Relaxed surfaces of CuAlBe3Te5 (P1)

Miller indices refer to the conventional cell with roughly a = 7.1 Å, b = 7.1 Å, c = 5.8 Å, alpha = 65.9°, beta = 65.9°, gamma = 80.4°. A slab's termination, or an adsorbate's site, needn't be the most stable one. Unless it was free, the lattice is the bulk crystal's, which may come from another functional.

A (232) slab (6 Al, 18 Be, 6 Cu and 30 Te atoms), relaxed in r2SCAN+rVV10 with the first 20 atoms held:
60
Lattice="7.0948 0 0 -2.3805 16.6915 0 0 0 24.6556" pbc="T T F"
Te 0.014 12.609 11.214
Be 2.336 3.349 11.275
Te 2.261 5.77 11.32
Cu 4.668 6.608 11.291
Te 4.595 9.167 11.296
Al -0.022 10 11.287
Te 2.419 15.726 11.252
Be 4.697 16.615 11.284
Te 0.035 2.406 11.4
Be 2.364 13.276 11.352
Te 3.568 2.587 13.255
Te 5.972 5.704 13.294
Be 1.156 6.593 13.325
Be 3.509 10.018 13.317
Cu -1.254 13.277 13.333
Te -1.327 15.836 13.338
Al 1.151 16.669 13.329
Be 5.918 3.254 13.394
Te 1.208 9.076 13.442
Te 3.434 12.439 13.362
Te 2.476 16.055 6.749
Te 0.068 2.476 7.078
Te 4.496 9.182 7.112
Te -0.251 12.681 7.071
Te 2.306 5.831 7.172
Be 6.847 0.176 7.726
Be 4.344 6.922 7.738
Cu -0.418 10.25 7.739
Be 2.107 3.575 7.776
Al 1.873 13.85 7.877
Cu 1.265 16.405 9.025
Al 5.91 3.351 9.221
Te 5.956 5.942 9.184
Te 1.24 9.066 9.203
Be 3.534 9.909 9.184
Be -1.248 13.336 9.18
Te 3.474 2.371 9.283
Be 1.229 6.606 9.251
Te -1.245 15.784 9.3
Te 3.543 12.449 9.355
Te 4.746 9.242 15.296
Te 0.112 12.322 15.316
Be 7.05 0.035 15.37
Te -0.058 2.432 15.374
Te 2.241 5.749 15.373
Al 4.712 6.631 15.417
Be 2.374 13.225 15.425
Cu 2.435 3.157 15.523
Be 0.016 9.84 15.51
Te 2.377 15.757 15.459
Al -1.548 13.545 16.804
Be 3.265 0.312 16.883
Be 5.513 3.419 16.902
Be 0.789 6.848 16.926
Cu 3.084 10.152 16.93
Te -1.244 16.03 17.437
Te 5.848 5.72 17.599
Te 0.922 9.081 17.601
Te 3.334 12.587 17.579
Te 3.557 2.441 17.743

A (310) slab (6 Al, 18 Be, 6 Cu and 30 Te atoms), relaxed in r2SCAN+rVV10 with the first 20 atoms held:
60
Lattice="5.7903 0 0 0.0135 20.4187 0 0 0 24.6795" pbc="T T F"
Te 1.465 8.154 11.22
Be 2.892 2.117 11.309
Te 1.503 4.114 11.256
Be 2.842 6.131 11.296
Cu 2.914 10.263 11.279
Te 1.287 12.238 11.311
Al 2.865 14.318 11.314
Te 1.515 0.05 11.414
Te 1.428 16.495 11.367
Be 2.94 18.426 11.368
Be 5.73 0.014 13.342
Te 4.354 2.036 13.265
Cu 0.012 4.146 13.324
Te 4.405 18.415 13.301
Te 4.176 6.121 13.356
Al 5.753 8.201 13.359
Te 4.316 10.378 13.412
Be 0.038 12.309 13.413
Be 5.794 16.419 13.354
Te 4.417 14.351 13.459
Te 1.491 16.286 6.908
Te 1.164 4.086 7.036
Te 1.337 20.274 6.982
Te 1.342 8.373 7.144
Te 1.39 12.294 7.202
Cu 2.418 1.992 7.716
Be 2.501 14.341 7.729
Be 2.422 18.267 7.716
Al 2.441 6.143 7.757
Be 2.554 10.351 7.866
Cu 0.168 16.384 9.114
Al 0 0.003 9.186
Be 5.791 8.256 9.243
Te 4.438 10.249 9.24
Be 5.776 12.285 9.207
Te 4.396 14.307 9.183
Te 4.333 2.184 9.32
Be 0.091 4.078 9.257
Te 4.229 18.32 9.304
Te 4.45 6.165 9.394
Te 1.458 16.364 15.323
Al 2.869 2.074 15.429
Te 1.46 4.27 15.421
Te 1.493 12.279 15.353
Te 1.384 20.342 15.375
Be 2.911 6.24 15.476
Te 1.508 8.258 15.492
Be 2.974 10.338 15.509
Be 2.831 14.268 15.458
Cu 3.153 18.327 15.566
Al 5.113 16.518 16.808
Be 5.409 4.209 16.87
Be 5.352 8.261 16.939
Cu 5.32 12.31 16.912
Be 5.409 0.102 16.954
Te 4.291 6.19 17.484
Te 4.366 2.163 17.593
Te 4.176 10.168 17.588
Te 4.003 14.363 17.58
Te 4.283 18.687 17.885

A (-122) slab (5 Al, 15 Be, 5 Cu and 25 Te atoms), relaxed in r2SCAN+rVV10 with the first 10 atoms held:
50
Lattice="7.0727 0 0 -2.299 16.6939 0 0 0 22.6425" pbc="T T F"
Te 2.464 5.871 11.226
Te -0.061 12.423 11.244
Be 4.754 6.742 11.325
Be -0.003 9.971 11.32
Al 2.385 13.334 11.314
Te 2.43 15.982 11.327
Be -2.259 16.689 11.316
Te 0.004 2.437 11.417
Cu 2.406 3.319 11.353
Te 4.786 9.167 11.405
Te 4.589 9.02 6.771
Te 0.042 2.622 6.967
Te 2.19 15.86 7.1
Te 2.321 5.887 7.207
Te -0.1 12.655 7.159
Cu 6.677 0.242 7.737
Be 2.063 3.585 7.748
Be 4.405 6.871 7.741
Be 2.034 13.634 7.747
Al -0.581 10.222 7.956
Cu 3.88 9.942 9.108
Te 3.646 12.538 9.144
Te 3.476 2.39 9.217
Al 5.941 3.255 9.165
Be -1.144 13.466 9.246
Be 1.208 16.615 9.16
Te 5.942 5.941 9.314
Be 1.236 6.694 9.254
Te 1.289 9.139 9.376
Te -1.101 15.868 9.363
Te 5.832 5.768 13.293
Te -1.001 15.791 13.266
Be 3.559 0.053 13.399
Te 3.609 2.471 13.444
Be 5.88 3.336 13.374
Al 1.229 6.656 13.429
Te 1.214 9.314 13.385
Te 3.618 12.46 13.439
Be 3.617 9.987 13.467
Cu -0.956 13.202 13.538
Al 6.74 0.247 14.846
Be 2.096 3.569 14.867
Cu 4.372 6.997 14.921
Be 2.018 13.439 14.898
Be -0.327 10.357 14.954
Te -0.049 2.695 15.532
Te 4.675 9.399 15.539
Te 2.231 15.799 15.494
Te 2.263 5.798 15.64
Te 0.084 12.521 15.789

A (011) slab (3 Al, 9 Be, 3 Cu and 15 Te atoms), relaxed in r2SCAN+rVV10 with the first 12 atoms held:
30
Lattice="7.0727 0 0 1.199 6.9873 0 0 0 28.3124" pbc="T T F"
Cu 5.866 5.023 11.397
Te 5.808 2.546 12.023
Be 3.517 1.742 12.374
Te 4.684 6.435 13.16
Be 2.401 5.64 13.314
Te 2.459 3.274 13.96
Al 7.086 2.423 14.294
Te 8.24 6.883 15.083
Be 5.856 6.204 15.279
Te 5.892 3.899 16.092
Cu 3.49 3.037 16.29
Te 3.432 0.56 16.916
Te 1.152 4.447 7.007
Be 6.281 3.7 8.028
Te 5.962 1.353 8.187
Be 3.889 0.616 8.976
Te 4.774 5.254 9.048
Al 2.277 4.439 9.252
Te 2.33 1.928 10.225
Be 7.029 1.155 10.371
Te 1.205 5.859 11.202
Be 2.36 6.723 17.224
Te 2.305 4.44 18.088
Be 7.063 3.675 18.228
Te 7.017 1.244 18.729
Al 4.573 0.341 19.266
Be 3.858 3.846 19.779
Te 5.979 4.867 20.103
Cu 1.658 1.318 20.41
Te 3.825 1.922 21.233

A (1-30) slab (6 Al, 18 Be, 6 Cu and 30 Te atoms), relaxed in r2SCAN+rVV10 with the first 20 atoms held:
60
Lattice="5.7903 0 0 0.0262 20.4514 0 0 0 24.6429" pbc="T T F"
Te 1.478 2.122 11.214
Te 1.313 14.302 11.214
Be 5.77 16.361 11.233
Be 0.016 4.078 11.303
Cu 0.038 8.198 11.281
Te 1.529 10.266 11.257
Be 0.064 12.2 11.277
Te 1.554 18.289 11.277
Al 5.793 20.434 11.252
Te 1.441 6.065 11.387
Cu 2.927 2.054 13.323
Te 4.417 4.122 13.299
Be 2.952 6.056 13.319
Te 4.202 8.158 13.256
Be 2.868 10.217 13.275
Te 4.443 12.145 13.319
Al 2.891 14.29 13.294
Te 4.393 16.429 13.256
Be 2.931 18.385 13.344
Te 4.355 20.372 13.429
Te 1.502 14.509 6.741
Te 1.624 2.188 7.033
Te 1.401 6.18 7.038
Te 1.661 10.166 7.127
Te 1.651 18.341 7.106
Cu 0.479 0.041 7.717
Be 0.431 4.06 7.689
Be 0.424 16.447 7.71
Be 0.399 8.229 7.773
Al 0.579 12.433 7.811
Cu 2.713 14.306 9.032
Be 2.793 1.986 9.118
Be 2.929 18.344 9.134
Al 2.891 6.088 9.2
Te 4.348 8.263 9.214
Te 4.379 16.352 9.228
Te 4.226 20.437 9.156
Te 4.42 3.955 9.266
Be 2.931 10.235 9.252
Te 4.308 12.26 9.348
Te 1.209 2.013 15.244
Be 5.77 4.126 15.319
Te 1.498 6.051 15.311
Te 1.49 10.302 15.31
Te 1.507 18.365 15.316
Al 5.688 8.242 15.435
Be 0.068 20.291 15.373
Be 0.034 12.273 15.461
Te 1.457 14.286 15.462
Cu 5.668 16.349 15.509
Al 3.33 1.936 16.616
Be 3.308 18.241 16.838
Be 3.298 6.118 16.87
Cu 3.423 10.231 16.918
Be 3.403 14.321 16.914
Te 4.465 4.109 17.431
Te 4.59 12.362 17.502
Te 4.522 20.268 17.462
Te 4.412 8.022 17.682
Te 4.321 16.346 17.706
